Relaxed structures: MgCd4Se5

In MgCd4Se5, every Mg atom was replaced by Zn, Hg or Pb. Each began in the structure of MgCd4Se5, and the atoms and the lattice relaxed within its symmetry.

MgCd4Se5 (I-4), relaxed in PBEsol (VASP):
{"group": "I-4", "cell": {"a": 9.579, "c": 6.058}, "sites": [["Cd", "8g", 0.1004, 0.2987, 0.4993], ["Mg", "2a", 0, 0, 0], ["Se", "2d", 0, 0.5, 0.75], ["Se", "8g", 0.0978, 0.8036, 0.2443]]}

MgCd4Se5 (I-4), relaxed in r2SCAN-L (VASP):
{"group": "I-4", "cell": {"a": 9.659, "c": 6.114}, "sites": [["Cd", "8g", 0.1007, 0.2979, 0.4993], ["Mg", "2a", 0, 0, 0], ["Se", "2d", 0, 0.5, 0.75], ["Se", "8g", 0.0964, 0.8056, 0.241]]}

MgCd4Se5 (I-4), relaxed in LDA (SIESTA):
{"group": "I-4", "cell": {"a": 9.527, "c": 6.027}, "sites": [["Cd", "8g", 0.1003, 0.299, 0.4989], ["Mg", "2a", 0, 0, 0], ["Se", "2d", 0, 0.5, 0.75], ["Se", "8g", 0.0981, 0.8035, 0.245]]}

ZnCd4Se5 (I-4), relaxed in r2SCAN-L (VASP):
{"group": "I-4", "cell": {"a": 9.583, "c": 6.073}, "sites": [["Cd", "8g", 0.1015, 0.2955, 0.5004], ["Se", "2d", 0, 0.5, 0.75], ["Se", "8g", 0.0927, 0.8099, 0.2328], ["Zn", "2a", 0, 0, 0]]}

ZnCd4Se5 (I-4), relaxed in LDA (SIESTA):
{"group": "I-4", "cell": {"a": 9.427, "c": 5.976}, "sites": [["Cd", "8g", 0.101, 0.2958, 0.5005], ["Se", "2d", 0, 0.5, 0.75], ["Se", "8g", 0.0938, 0.8085, 0.2345], ["Zn", "2a", 0, 0, 0]]}

HgCd4Se5 (I-4), relaxed in r2SCAN-L (VASP):
{"group": "I-4", "cell": {"a": 9.767, "c": 6.178}, "sites": [["Cd", "8g", 0.1001, 0.3006, 0.5007], ["Hg", "2a", 0, 0, 0], ["Se", "2d", 0, 0.5, 0.75], ["Se", "8g", 0.101, 0.7979, 0.2531]]}

HgCd4Se5 (I-4), relaxed in LDA (SIESTA):
{"group": "I-4", "cell": {"a": 9.595, "c": 6.068}, "sites": [["Cd", "8g", 0.1, 0.3006, 0.5007], ["Hg", "2a", 0, 0, 0], ["Se", "2d", 0, 0.5, 0.75], ["Se", "8g", 0.1008, 0.7983, 0.2525]]}

PbCd4Se5 (I-4), relaxed in r2SCAN-L (VASP):
{"group": "I-4", "cell": {"a": 9.927, "c": 6.324}, "sites": [["Cd", "8g", 0.0994, 0.3067, 0.4985], ["Pb", "2a", 0, 0, 0], ["Se", "2d", 0, 0.5, 0.75], ["Se", "8g", 0.1095, 0.7864, 0.2752]]}

PbCd4Se5 (I-4), relaxed in r2SCAN (VASP):
{"group": "I-4", "cell": {"a": 9.893, "c": 6.304}, "sites": [["Cd", "8g", 0.0994, 0.3067, 0.4987], ["Pb", "2a", 0, 0, 0], ["Se", "2d", 0, 0.5, 0.75], ["Se", "8g", 0.1096, 0.786, 0.2756]]}

PbCd4Se5 (I-4), relaxed in LDA (SIESTA):
{"group": "I-4", "cell": {"a": 9.755, "c": 6.221}, "sites": [["Cd", "8g", 0.1001, 0.3071, 0.4989], ["Pb", "2a", 0, 0, 0], ["Se", "2d", 0, 0.5, 0.75], ["Se", "8g", 0.1092, 0.7861, 0.2763]]}
